Relaxed structures from a DFT study of Mo(CH2CHCH2)Cp(CO) adsorbed on Mo(321)

They can include metastable forms and reference structures, such as a clean host or a free molecule. Learned potentials proposed many of the starting structures, and made any amorphous part.

A slab (C9H10Mo100O), relaxed in rev-vdW-DF2 with the first 45 atoms held:
120
Lattice="13.6343 0 0 -5.9991 12.2436 0 0 0 25" pbc="T T F"
Mo 0 0 6
Mo 2.363 1.36 6
Mo 4.727 2.721 6
Mo 7.09 4.081 6
Mo 9.453 5.442 6
Mo -1.818 6.802 6
Mo 0.545 8.162 6
Mo 2.909 9.523 6
Mo 5.272 10.883 6
Mo 9.271 0.291 6.841
Mo 11.635 1.652 6.841
Mo 0.364 3.012 6.841
Mo 2.727 4.373 6.841
Mo 5.09 5.733 6.841
Mo 7.453 7.093 6.841
Mo -3.818 8.454 6.841
Mo -1.454 9.814 6.841
Mo 0.909 11.175 6.841
Mo 4.908 0.583 7.683
Mo 7.272 1.943 7.683
Mo 9.635 3.304 7.683
Mo -1.636 4.664 7.683
Mo 0.727 6.025 7.683
Mo 3.09 7.385 7.683
Mo 5.454 8.745 7.683
Mo 7.817 10.106 7.683
Mo -3.454 11.466 7.683
Mo 0.545 0.875 8.525
Mo 2.909 2.235 8.525
Mo 5.272 3.595 8.525
Mo 7.635 4.956 8.525
Mo 9.998 6.316 8.525
Mo -1.272 7.677 8.525
Mo 1.091 9.037 8.525
Mo 3.454 10.397 8.525
Mo 5.817 11.758 8.525
Mo 9.817 1.166 9.366
Mo 12.18 2.526 9.366
Mo 0.909 3.887 9.366
Mo 3.272 5.247 9.366
Mo 5.636 6.608 9.366
Mo 7.999 7.968 9.366
Mo -3.272 9.328 9.366
Mo -0.909 10.689 9.366
Mo 1.454 12.049 9.366
Mo 3.085 0.108 10.217
Mo 5.462 1.467 10.218
Mo 7.823 2.836 10.22
Mo 10.18 4.198 10.218
Mo -1.093 5.537 10.176
Mo 1.276 6.92 10.206
Mo 3.639 8.28 10.22
Mo 6.004 9.64 10.22
Mo -5.271 10.997 10.214
Mo 5.846 4.507 11.049
Mo 12.391 0.418 11.079
Mo 1.124 1.772 11.081
Mo 3.487 3.123 11.061
Mo 8.209 5.864 11.067
Mo -3.057 7.217 11.073
Mo -0.714 8.586 11.057
Mo 1.647 9.946 11.098
Mo 4.025 11.306 11.073
Mo 8.009 0.698 11.929
Mo 10.374 2.063 11.91
Mo -0.896 3.418 11.886
Mo 1.477 4.757 11.86
Mo 3.812 6.12 11.852
Mo 6.188 7.524 11.918
Mo 8.575 8.868 11.913
Mo -2.707 10.22 11.881
Mo -0.386 11.595 11.866
Mo -0.494 6.421 12.658
Mo 3.652 1.011 12.774
Mo 5.985 2.363 12.77
Mo 8.365 3.692 12.76
Mo 10.732 5.075 12.759
Mo 1.867 7.774 12.802
Mo 4.188 9.136 12.8
Mo 6.563 10.509 12.775
Mo -4.681 11.866 12.777
Mo 3.999 3.995 13.444
Mo 12.89 1.29 13.491
Mo 1.635 2.683 13.5
Mo 6.311 5.342 13.477
Mo 8.621 6.7 13.478
Mo 2.203 10.79 13.511
Mo 4.53 12.145 13.495
Mo -2.59 7.977 13.582
Mo -0.193 9.392 13.628
Mo 8.558 1.557 14.24
Mo 10.848 2.874 14.246
Mo -0.369 4.311 14.234
Mo -4.535 9.665 14.243
Mo 6.126 0.145 14.262
Mo 4.424 6.949 14.333
Mo 6.755 8.359 14.267
Mo -2.217 11.055 14.322
Mo 1.991 5.756 14.398
C -1.814 6.176 14.565
O -2.219 4.949 15.136
Mo -0.054 7.164 15.077
C 0.939 10.473 15.724
C -0.162 9.462 15.892
H 1.993 10.16 15.856
C 3.246 6.277 16.276
C -1.355 10.252 16.281
C 0.487 11.75 16.297
C -0.961 11.636 16.428
C 1.851 6.828 16.452
C 4.421 7.148 16.497
H 3.382 5.24 16.614
H 1.943 7.911 16.622
H 0.073 8.639 16.623
H -2.177 9.808 16.846
H 4.427 0.138 16.939
H 7.107 0.155 16.919
H 4.208 8.159 16.864
H 5.27 6.678 17.005
H 1.325 6.344 17.295

A slab (C9H10Mo100O), relaxed in rev-vdW-DF2 with the first 45 atoms held:
120
Lattice="13.6343 0 0 -5.9991 12.2436 0 0 0 25" pbc="T T F"
Mo 0 0 6
Mo 2.363 1.36 6
Mo 4.727 2.721 6
Mo 7.09 4.081 6
Mo 9.453 5.442 6
Mo -1.818 6.802 6
Mo 0.545 8.162 6
Mo 2.909 9.523 6
Mo 5.272 10.883 6
Mo 9.271 0.291 6.841
Mo 11.635 1.652 6.841
Mo 0.364 3.012 6.841
Mo 2.727 4.373 6.841
Mo 5.09 5.733 6.841
Mo 7.453 7.093 6.841
Mo -3.818 8.454 6.841
Mo -1.454 9.814 6.841
Mo 0.909 11.175 6.841
Mo 4.908 0.583 7.683
Mo 7.272 1.943 7.683
Mo 9.635 3.304 7.683
Mo -1.636 4.664 7.683
Mo 0.727 6.025 7.683
Mo 3.09 7.385 7.683
Mo 5.454 8.745 7.683
Mo 7.817 10.106 7.683
Mo -3.454 11.466 7.683
Mo 0.545 0.875 8.525
Mo 2.909 2.235 8.525
Mo 5.272 3.595 8.525
Mo 7.635 4.956 8.525
Mo 9.998 6.316 8.525
Mo -1.272 7.677 8.525
Mo 1.091 9.037 8.525
Mo 3.454 10.397 8.525
Mo 5.817 11.758 8.525
Mo 9.817 1.166 9.366
Mo 12.18 2.526 9.366
Mo 0.909 3.887 9.366
Mo 3.272 5.247 9.366
Mo 5.636 6.608 9.366
Mo 7.999 7.968 9.366
Mo -3.272 9.328 9.366
Mo -0.909 10.689 9.366
Mo 1.454 12.049 9.366
Mo 3.102 0.114 10.21
Mo 5.459 1.476 10.206
Mo 7.819 2.839 10.226
Mo 10.181 4.198 10.226
Mo -1.083 5.558 10.222
Mo 1.276 6.92 10.216
Mo 3.624 8.261 10.205
Mo 6.014 9.631 10.211
Mo -5.269 10.995 10.217
Mo 4.016 11.293 11.027
Mo 12.394 0.421 11.058
Mo 1.128 1.777 11.059
Mo 3.491 3.142 11.072
Mo 5.856 4.505 11.083
Mo 8.21 5.862 11.078
Mo -3.065 7.233 11.066
Mo -0.689 8.577 11.074
Mo 1.662 9.93 11.071
Mo 8.028 0.701 11.896
Mo 10.357 2.098 11.917
Mo -0.886 3.417 11.905
Mo 1.468 4.784 11.892
Mo 3.817 6.151 11.88
Mo 6.183 7.482 11.883
Mo 8.55 8.857 11.922
Mo -2.713 10.246 11.894
Mo -0.325 11.583 11.9
Mo 4.235 9.141 12.677
Mo 3.661 0.993 12.764
Mo 6.054 2.357 12.774
Mo 8.348 3.688 12.816
Mo 10.72 5.066 12.778
Mo -0.539 6.407 12.762
Mo 1.832 7.794 12.835
Mo 6.583 10.483 12.815
Mo -4.706 11.851 12.781
Mo 12.916 1.255 13.471
Mo 1.618 2.58 13.479
Mo 3.982 3.993 13.476
Mo 6.348 5.416 13.496
Mo 8.717 6.699 13.478
Mo -2.589 8.052 13.487
Mo -0.287 9.442 13.507
Mo 4.586 12.146 13.451
Mo 2.188 10.708 13.582
Mo 6.194 0.209 14.222
Mo 10.924 2.912 14.203
Mo -0.344 4.247 14.239
Mo 1.961 5.488 14.24
Mo -2.186 11.071 14.242
Mo 4.335 7.095 14.276
Mo -4.491 9.701 14.291
Mo 8.473 1.421 14.372
Mo 6.742 8.466 14.392
C 1.456 8.918 14.978
C 2.213 7.595 15.215
Mo 4.515 10.034 15.259
H 0.39 8.826 15.383
C 3.935 12.03 15.47
H 1.518 6.891 15.776
C 2.221 9.946 15.802
C 3.413 7.995 16.092
O 9.357 0.64 16.205
C 7.835 9.179 16.204
H 1.673 10.813 16.193
H 8.458 10.104 16.351
H 6.522 11.577 16.571
H 3.88 7.206 16.712
H 8.317 8.338 16.723
C 3.163 9.298 16.714
C 6.442 9.418 16.677
C 5.898 10.731 16.879
H 6.046 8.623 17.32
H 3.196 9.495 17.79
H 5.301 10.914 17.777
